Relaxed structures: Fm-3m Li2S(110) on P-4m2 AlInP2(112) [zincblende (110)]

2 cells of Li2S(110) on 1 of AlInP2(112), with [001] along [1-10]; the film is strained by +0.2% and −0.1% in the plane and +0.0% along its normal. The learned potential PET-MAD placed the film on the substrate, for up to three pairs of terminations. DFT then relaxed up to 6 Å on each side of the interface, with the rest of the substrate held and the rest of the film rigid, and the same atoms of each slab alone.

The interface (9 Al, 9 In, 36 Li, 18 P and 18 S atoms), relaxed in r2SCAN+rVV10:
90
Lattice="5.6563 0 0 0 8.0216 0 0 0 48" pbc="T T F"
P 4.181 5.844 6.851
P 3.98 2.04 7.014
In 5.264 7.989 7.53
Al 5.234 3.911 7.577
In 2.826 5.938 9.027
Al 2.815 1.945 9.075
P 1.394 3.85 9.053
P 1.422 0.022 9.245
P 4.225 1.855 11.028
In 5.631 3.963 11.17
P 4.2 6.053 11.198
Al 5.641 7.956 11.161
In 2.828 1.949 13.142
Al 2.828 5.96 13.142
P 1.414 7.875 13.052
P 1.414 4.045 13.232
Al 0 3.966 15.147
P 4.242 5.881 15.057
In 0 7.977 15.147
P 4.242 2.051 15.237
P 1.414 3.887 17.063
P 1.414 0.057 17.243
Al 2.828 1.972 17.153
In 2.828 5.983 17.153
P 4.243 1.883 19.064
Al 0.002 7.987 19.147
In -0.001 3.98 19.159
P 4.245 6.076 19.247
In 2.815 1.994 21.149
P 1.441 7.894 21.05
Al 2.85 5.979 21.178
P 1.415 4.091 21.261
In 5.499 7.976 22.975
Al 5.558 4.016 23.088
P 4.208 2.096 23.237
P 4.095 5.881 23.179
Li 2.517 1.978 25.059
Li 2.487 6.008 25.073
S 0.997 4.008 25.191
S 1.058 7.995 25.316
Li 5.342 1.966 25.389
Li 5.294 6.022 25.352
Li 2.434 3.995 27.215
Li 5.221 4 27.247
S 3.83 1.993 27.26
S 3.829 5.995 27.257
Li 2.454 8.004 27.257
Li 5.243 7.999 27.276
Li 2.422 1.992 29.245
Li 5.251 1.991 29.247
S 1.009 3.994 29.233
Li 2.421 5.996 29.245
Li 5.251 5.997 29.248
S 1.011 8.004 29.258
S 3.838 1.988 31.254
Li 2.424 3.994 31.254
Li 5.252 3.994 31.254
S 3.838 5.999 31.254
Li 2.424 8.005 31.254
Li 5.252 8.005 31.254
Li 2.424 1.988 33.256
Li 5.252 1.988 33.256
S 1.009 3.994 33.256
Li 2.424 5.999 33.256
Li 5.252 5.999 33.256
S 1.009 8.005 33.256
S 3.838 1.988 35.258
Li 2.424 3.994 35.258
Li 5.252 3.994 35.258
S 3.838 5.999 35.258
Li 2.424 8.005 35.258
Li 5.252 8.005 35.258
Li 2.419 1.989 37.248
Li 5.255 1.988 37.248
S 1.008 3.994 37.23
Li 2.419 6 37.248
Li 5.255 5.999 37.248
S 1.008 8.005 37.23
Li 2.401 3.993 39.238
Li 5.261 3.993 39.234
Li 2.401 8.004 39.238
Li 5.261 8.004 39.234
S 3.834 1.988 39.277
S 3.834 5.999 39.277
Li 2.266 1.988 41.137
Li 5.399 1.99 41.136
Li 2.266 5.999 41.137
Li 5.399 6.001 41.136
S 1.005 3.993 41.207
S 1.005 8.004 41.207

The strained slab of Fm-3m Li2S(110) alone (36 Li and 18 S atoms), relaxed in r2SCAN+rVV10:
54
Lattice="5.6563 0 0 0 8.0216 0 0 0 30.24" pbc="T T F"
Li 2.27 1.989 7.242
Li 5.401 1.99 7.239
S 1.01 3.993 7.171
Li 2.271 5.999 7.24
Li 5.402 6 7.242
S 1.009 8.004 7.17
S 3.84 1.989 9.099
Li 2.411 3.994 9.137
Li 5.267 3.993 9.139
S 3.84 6 9.099
Li 2.41 8.003 9.138
Li 5.268 8.004 9.139
Li 2.422 1.988 11.126
Li 5.257 1.989 11.128
S 1.013 3.994 11.145
Li 2.423 5.998 11.127
Li 5.257 6.001 11.126
S 1.013 8.005 11.144
S 3.842 1.988 13.117
Li 2.428 3.994 13.117
Li 5.256 3.994 13.117
S 3.842 5.999 13.117
Li 2.428 8.005 13.117
Li 5.256 8.005 13.117
Li 2.428 1.988 15.119
Li 5.256 1.988 15.119
S 1.014 3.994 15.119
Li 2.428 5.999 15.119
Li 5.256 5.999 15.119
S 1.014 8.005 15.119
S 3.842 1.988 17.121
Li 2.428 3.994 17.121
Li 5.256 3.994 17.121
S 3.842 5.999 17.121
Li 2.428 8.005 17.121
Li 5.256 8.005 17.121
Li 2.423 1.989 19.111
Li 5.259 1.988 19.111
S 1.013 3.994 19.093
Li 2.423 6 19.111
Li 5.259 5.999 19.111
S 1.013 8.005 19.093
S 3.839 1.988 21.14
Li 2.405 3.993 21.101
Li 5.266 3.993 21.097
S 3.839 5.999 21.14
Li 2.405 8.004 21.101
Li 5.266 8.004 21.097
Li 2.271 1.988 23
Li 5.403 1.99 23
Li 2.271 5.999 23
Li 5.403 6.001 23
S 1.009 3.993 23.07
S 1.009 8.004 23.07
